Relaxed structures from a DFT study of Sb on Ti's site in Ti (P63/mmc)

They can include metastable forms and reference structures, such as a clean host or a free molecule. Learned potentials proposed many of the starting structures, and made any amorphous part.

A periodic cell (SbTi95), relaxed in PBEsol:
96
Lattice="11.6032 0 0 -5.8016 10.0487 0 0 0 13.7671" pbc="T T T"
Sb 0.004 1.675 1.144
Ti 2.909 1.705 1.146
Ti 5.802 1.672 1.142
Ti 8.696 1.703 1.141
Ti -1.476 4.176 1.139
Ti 1.478 4.185 1.141
Ti 4.363 4.196 1.143
Ti 7.247 4.193 1.144
Ti -2.899 6.704 1.143
Ti 0.004 6.692 1.143
Ti 2.904 6.7 1.145
Ti 5.802 6.685 1.14
Ti -4.366 9.194 1.141
Ti -1.455 9.214 1.142
Ti 1.459 9.216 1.147
Ti 4.373 9.195 1.145
Ti 4.347 0.843 3.438
Ti 7.268 0.849 3.437
Ti 5.804 3.358 3.437
Ti -1.446 5.845 3.435
Ti 1.458 5.852 3.44
Ti 4.367 5.858 3.442
Ti 7.246 5.856 3.44
Ti -2.905 8.383 3.442
Ti 0 8.375 3.431
Ti 2.915 8.378 3.439
Ti 1.455 0.826 3.476
Ti 10.146 0.839 3.475
Ti 0.008 3.36 3.475
Ti 2.943 3.376 3.461
Ti 8.67 3.373 3.466
Ti 5.808 8.326 3.46
Ti 0.001 1.679 5.718
Ti 2.902 1.675 5.729
Ti 5.804 1.676 5.728
Ti 8.704 1.674 5.735
Ti -1.445 4.19 5.733
Ti 1.452 4.189 5.734
Ti 4.361 4.191 5.743
Ti 7.247 4.191 5.741
Ti -2.895 6.698 5.725
Ti 0.001 6.697 5.722
Ti 2.904 6.701 5.73
Ti 5.806 6.695 5.743
Ti -4.348 9.212 5.735
Ti -1.452 9.217 5.728
Ti 1.457 9.215 5.723
Ti 4.356 9.213 5.727
Ti 1.453 0.841 8.023
Ti 4.356 0.839 8.024
Ti 7.249 0.833 8.025
Ti 10.161 0.838 8.026
Ti 0.002 3.347 8.028
Ti 2.899 3.347 8.022
Ti 5.807 3.343 8.024
Ti 8.712 3.349 8.026
Ti -1.446 5.868 8.027
Ti 1.453 5.868 8.026
Ti 4.349 5.865 8.026
Ti 7.263 5.867 8.025
Ti -2.894 8.37 8.026
Ti 0.006 8.375 8.024
Ti 2.901 8.377 8.024
Ti 5.802 8.382 8.026
Ti 0.001 1.675 10.335
Ti 2.903 1.674 10.32
Ti 5.804 1.676 10.327
Ti 8.705 1.67 10.316
Ti -1.444 4.188 10.324
Ti 1.454 4.188 10.319
Ti 4.363 4.19 10.309
Ti 7.247 4.191 10.308
Ti -2.896 6.698 10.325
Ti 0.003 6.697 10.327
Ti 2.904 6.7 10.324
Ti 5.807 6.694 10.31
Ti -4.349 9.213 10.319
Ti -1.45 9.216 10.326
Ti 1.455 9.212 10.33
Ti 4.354 9.214 10.321
Ti 1.463 0.837 12.577
Ti 4.343 0.847 12.613
Ti 7.266 0.844 12.611
Ti 10.151 0.84 12.577
Ti 0.013 3.36 12.579
Ti 2.947 3.377 12.585
Ti 5.807 3.365 12.613
Ti 8.665 3.37 12.585
Ti -1.445 5.854 12.616
Ti 1.457 5.853 12.61
Ti 4.363 5.859 12.609
Ti 7.25 5.857 12.611
Ti 5.806 8.332 12.588
Ti -2.91 8.381 12.61
Ti 0.004 8.378 12.62
Ti 2.918 8.382 12.614
